Relaxed structures: F-43m BeS(110) on R-3c Al2O3(11-23)

5 cells of BeS(110) on 2 of Al2O3(11-23), with [1-1-1] along [1-100]; the film is strained by −0.8% and −2.4% in the plane and +0.9% along its normal. The learned potential PET-MAD placed the film on the substrate, for up to three pairs of terminations. DFT then relaxed up to 6 Å on each side of the interface, with the rest of the substrate held and the rest of the film rigid, and the same atoms of each slab alone.

The interface (64 Al, 55 Be, 96 O and 55 S atoms), relaxed in r2SCAN+rVV10:
270
Lattice="2.2049 7.9246 0 -10.229 0 0 0 0 50.4" pbc="T T F"
Al -5.813 0.337 7.656
Al -0.699 0.337 7.656
O -7.489 0.616 7.666
O -2.375 0.616 7.666
O -6.798 3.357 7.826
O -1.683 3.357 7.826
O -4.039 3.881 7.937
O 1.076 3.881 7.937
O -6.132 5.739 7.851
O -1.018 5.739 7.851
Al -7.748 4.957 8.01
Al -2.634 4.957 8.01
O -3.515 6.601 8.083
O 1.599 6.601 8.083
O -9.819 1.463 8.164
O -4.705 1.463 8.164
Al -8.183 2.3 8.151
Al -3.068 2.3 8.151
Al -5.519 4.222 8.841
Al -0.405 4.222 8.841
Al -5.453 6.993 8.864
Al -0.339 6.993 8.864
O -7.453 4.918 9.834
O -2.339 4.918 9.834
Al -4.86 1.388 10.024
Al 0.255 1.388 10.024
O -8.221 2.165 9.993
O -3.106 2.165 9.993
O -6.737 7.645 9.972
O -1.623 7.645 9.972
O -6.328 0.231 10.097
O -1.214 0.231 10.097
O -4.831 5.72 10.138
O 0.283 5.72 10.138
Al -8.204 6.515 10.217
Al -3.09 6.515 10.217
O -5.661 3.009 10.311
O -0.547 3.009 10.311
Al -7.439 3.528 10.979
Al -2.324 3.528 10.979
Al -7.76 0.737 11.208
Al -2.645 0.737 11.208
O -9.59 1.24 11.873
O -4.476 1.24 11.873
O -8.905 4.016 12.031
O -3.791 4.016 12.031
Al -4.905 5.634 12.031
Al 0.209 5.634 12.031
O -8.23 6.443 12.031
O -3.115 6.443 12.031
O -7.023 2.07 12.265
O -1.909 2.07 12.265
Al -5.233 2.879 12.264
Al -0.119 2.879 12.264
O -6.348 4.497 12.265
O -1.233 4.497 12.265
O -5.673 7.27 12.434
O -0.558 7.27 12.434
Al -7.463 7.768 13.072
Al -2.348 7.768 13.072
Al -7.79 5.013 13.304
Al -2.676 5.013 13.304
O -4.466 5.512 13.942
O 0.649 5.512 13.942
O -5.995 0.361 14.111
O -0.881 0.361 14.111
Al -7.11 1.978 14.112
Al -1.996 1.978 14.112
O -5.32 2.788 14.111
O -0.206 2.788 14.111
O -8.553 0.841 14.345
O -3.438 0.841 14.345
O -7.023 6.339 14.345
O -1.909 6.339 14.345
Al -5.233 7.148 14.345
Al -0.119 7.148 14.345
O -7.878 3.615 14.514
O -2.763 3.615 14.514
Al -4.553 4.113 15.152
Al 0.561 4.113 15.152
Al -4.881 1.358 15.385
Al 0.234 1.358 15.385
O -6.671 1.856 16.023
O -1.556 1.856 16.023
O -5.995 4.63 16.192
O -0.881 4.63 16.192
Al -7.11 6.247 16.193
Al -1.996 6.247 16.193
O -5.32 7.057 16.192
O -0.206 7.057 16.192
O -9.228 2.683 16.426
O -4.114 2.683 16.426
Al -7.438 3.492 16.425
Al -2.323 3.492 16.425
O -8.553 5.11 16.426
O -3.438 5.11 16.426
O -7.878 7.884 16.595
O -2.763 7.884 16.595
Al -6.758 0.457 17.233
Al -1.643 0.457 17.233
Al -4.881 5.627 17.465
Al 0.234 5.627 17.465
O -6.671 6.125 18.104
O -1.556 6.125 18.104
O -8.2 0.974 18.272
O -3.086 0.974 18.272
Al -9.315 2.592 18.273
Al -4.201 2.592 18.273
O -7.525 3.401 18.272
O -2.411 3.401 18.272
O -5.64 1.459 18.503
O -0.526 1.453 18.502
O 1.017 6.94 18.492
O -4.106 6.95 18.507
Al -7.436 7.767 18.502
Al -2.314 7.772 18.543
O -4.957 4.227 18.677
O 0.156 4.229 18.673
Al -6.761 4.735 19.32
Al -1.659 4.734 19.32
Al -7.083 1.966 19.531
Al -1.986 1.934 19.574
O -8.894 2.452 20.202
O -3.758 2.455 20.249
Al 0.954 6.84 20.318
Al -4.164 6.874 20.342
O -8.2 5.24 20.386
O -3.079 5.259 20.398
O -7.51 7.646 20.369
O -2.425 7.708 20.402
Al 0.567 4.1 20.548
O -6.325 3.289 20.558
O -1.203 3.291 20.562
Al -4.524 4.108 20.561
O -5.62 5.735 20.575
O -0.513 5.746 20.571
O -1.895 0.545 20.738
O -7.159 0.58 20.735
Al -8.966 1.048 21.4
Al -3.907 1.22 21.688
Al -6.996 6.254 21.691
Al -1.869 6.349 21.672
Al -6.344 3.186 22.376
Al -1.282 3.265 22.389
O -4.692 4.027 22.391
O 0.386 4.022 22.36
O 1.418 6.697 22.444
O -3.727 6.762 22.394
Al -6.802 0.44 22.625
Al -1.65 0.431 22.598
O -5.434 1.587 22.605
O -6.241 7.577 22.63
O -1.135 7.64 22.636
O -2.523 2.046 22.671
O -7.848 2.101 22.707
O -0.08 1.499 22.775
O -7.116 4.785 22.861
O -2.027 4.869 22.922
Al -8.805 5.082 23.242
Al -3.73 5.181 23.207
Be -9.032 1.795 23.68
S -7.832 0.832 25.228
S 0.988 4.109 25.256
S -4.642 5.557 25.331
S -0.051 7.32 25.336
S -3.437 2.528 25.37
Be -6.163 6.917 25.605
Be -3.795 0.611 25.705
Be -0.473 5.404 25.71
Be -4.954 3.636 25.87
Be -8.121 4.474 27.03
S -5.191 0.109 27.108
Be -6.959 1.264 27.058
S -0.604 1.722 27.067
Be -2.312 2.813 27.116
S -6.422 3.258 27.145
S -1.808 4.861 27.13
Be -3.482 6.042 27.124
S -7.499 6.451 27.069
Be 1.024 7.721 27.098
S -8.041 0.896 28.825
Be 0.426 2.067 28.785
S -3.505 2.487 28.848
S 1.037 4.076 28.813
S -4.665 5.648 28.815
Be -6.392 6.835 28.838
S -0.116 7.242 28.837
Be -4.043 0.489 28.861
Be -5.228 3.647 28.867
Be -0.673 5.257 28.866
S -5.188 0.106 30.565
Be -6.915 1.28 30.565
S -0.655 1.691 30.565
Be -2.382 2.865 30.565
S -6.352 3.276 30.565
Be -8.079 4.45 30.565
S -1.819 4.861 30.565
Be -3.546 6.035 30.565
S -7.516 6.446 30.565
Be 0.987 7.619 30.565
Be -4.066 0.487 32.3
S -8.036 0.899 32.3
Be 0.466 2.072 32.3
S -3.504 2.483 32.3
Be -5.23 3.657 32.3
S 1.029 4.068 32.3
Be -0.698 5.242 32.3
S -4.667 5.653 32.3
Be -6.394 6.827 32.3
S -0.135 7.238 32.3
S -5.188 0.106 34.036
Be -6.915 1.28 34.035
S -0.655 1.691 34.036
Be -2.382 2.865 34.035
S -6.352 3.276 34.036
Be -8.079 4.45 34.035
S -1.819 4.861 34.036
Be -3.546 6.035 34.035
S -7.516 6.446 34.036
Be 0.987 7.619 34.035
Be -4.066 0.487 35.77
S -8.036 0.899 35.771
Be 0.466 2.072 35.77
S -3.504 2.483 35.771
Be -5.23 3.657 35.77
S 1.029 4.068 35.771
Be -0.698 5.242 35.77
S -4.667 5.653 35.771
Be -6.394 6.827 35.77
S -0.135 7.238 35.771
S -5.188 0.106 37.506
Be -6.915 1.28 37.505
S -0.655 1.691 37.506
Be -2.382 2.865 37.505
S -6.352 3.276 37.506
Be -8.079 4.45 37.505
S -1.819 4.861 37.506
Be -3.546 6.035 37.505
S -7.516 6.446 37.506
Be 0.987 7.619 37.505
Be -4.061 0.488 39.211
S -8.028 0.9 39.245
Be 0.472 2.073 39.211
S -3.495 2.485 39.245
Be -5.225 3.658 39.211
S 1.037 4.07 39.245
Be -0.692 5.243 39.211
S -4.659 5.655 39.245
Be -6.389 6.828 39.211
S -0.127 7.24 39.245
S -5.189 0.102 40.947
S -0.656 1.687 40.947
S -6.353 3.272 40.947
S -1.82 4.857 40.947
S -7.516 6.442 40.947
Be -6.915 1.277 41.016
Be -2.383 2.862 41.016
Be -8.079 4.447 41.016
Be -3.547 6.032 41.016
Be 0.986 7.617 41.016
Be -3.743 0.598 42.288
Be -9.439 2.183 42.288
Be -4.906 3.768 42.288
Be -0.374 5.353 42.288
Be -6.07 6.938 42.288
S -7.969 0.921 42.792
S -3.436 2.506 42.792
S 1.097 4.091 42.792
S -4.6 5.675 42.792
S -0.067 7.26 42.792

The strained slab of F-43m BeS(110) alone (55 Be and 55 S atoms), relaxed in r2SCAN+rVV10:
110
Lattice="2.2049 7.9246 0 -10.229 0 0 0 0 30.72" pbc="T T F"
S -7.952 0.895 6.593
S -3.419 2.481 6.593
S 1.114 4.065 6.593
S -4.583 5.65 6.593
S -0.05 7.235 6.593
Be -3.738 0.568 7.075
Be -9.435 2.153 7.075
Be -4.902 3.738 7.075
Be -0.37 5.323 7.075
Be -6.066 6.908 7.075
S -5.164 0.079 8.439
Be -6.893 1.254 8.366
S -0.632 1.664 8.44
Be -2.361 2.839 8.366
S -6.328 3.249 8.439
Be -8.057 4.424 8.366
S -1.796 4.834 8.439
Be -3.525 6.009 8.366
S -7.492 6.419 8.44
Be 1.008 7.594 8.366
Be -4.036 0.463 10.178
S -8.002 0.874 10.15
Be 0.497 2.048 10.178
S -3.469 2.459 10.15
Be -5.2 3.633 10.178
S 1.063 4.044 10.15
Be -0.667 5.218 10.178
S -4.633 5.629 10.15
Be -6.363 6.803 10.178
S -0.101 7.214 10.15
S -5.163 0.079 11.89
Be -6.89 1.253 11.889
S -0.63 1.664 11.89
Be -2.357 2.838 11.889
S -6.327 3.249 11.89
Be -8.054 4.423 11.889
S -1.794 4.834 11.89
Be -3.521 6.008 11.889
S -7.491 6.419 11.89
Be 1.012 7.593 11.889
Be -4.042 0.461 13.624
S -8.011 0.872 13.625
Be 0.491 2.045 13.624
S -3.479 2.457 13.625
Be -5.205 3.63 13.624
S 1.054 4.042 13.625
Be -0.673 5.215 13.624
S -4.643 5.627 13.625
Be -6.369 6.8 13.624
S -0.11 7.212 13.625
S -5.163 0.079 15.36
Be -6.89 1.253 15.359
S -0.63 1.664 15.36
Be -2.357 2.838 15.359
S -6.327 3.249 15.36
Be -8.054 4.423 15.359
S -1.794 4.834 15.36
Be -3.521 6.008 15.359
S -7.491 6.419 15.36
Be 1.012 7.593 15.359
Be -4.042 0.461 17.094
S -8.011 0.872 17.095
Be 0.491 2.045 17.094
S -3.479 2.457 17.095
Be -5.205 3.63 17.094
S 1.054 4.042 17.095
Be -0.673 5.215 17.094
S -4.643 5.627 17.095
Be -6.369 6.8 17.094
S -0.11 7.212 17.095
S -5.163 0.079 18.83
Be -6.89 1.253 18.829
S -0.63 1.664 18.83
Be -2.357 2.838 18.829
S -6.327 3.249 18.83
Be -8.054 4.423 18.829
S -1.794 4.834 18.83
Be -3.521 6.008 18.829
S -7.491 6.419 18.83
Be 1.012 7.593 18.829
Be -4.036 0.462 20.535
Be 0.496 2.046 20.535
Be -5.2 3.631 20.535
Be -0.667 5.216 20.535
Be -6.364 6.801 20.535
S -8.003 0.873 20.569
S -3.471 2.458 20.569
S 1.062 4.043 20.569
S -4.635 5.628 20.569
S -0.102 7.213 20.569
S -5.164 0.075 22.271
Be -6.89 1.25 22.34
S -0.631 1.66 22.271
Be -2.358 2.835 22.34
S -6.328 3.245 22.271
Be -8.054 4.42 22.34
S -1.795 4.83 22.271
Be -3.522 6.005 22.34
S -7.491 6.415 22.271
Be 1.011 7.59 22.34
Be -3.718 0.571 23.612
Be -9.414 2.156 23.612
Be -4.881 3.741 23.612
Be -0.349 5.326 23.612
Be -6.045 6.911 23.612
S -7.944 0.894 24.116
S -3.411 2.479 24.116
S 1.121 4.064 24.116
S -4.575 5.649 24.116
S -0.042 7.234 24.116
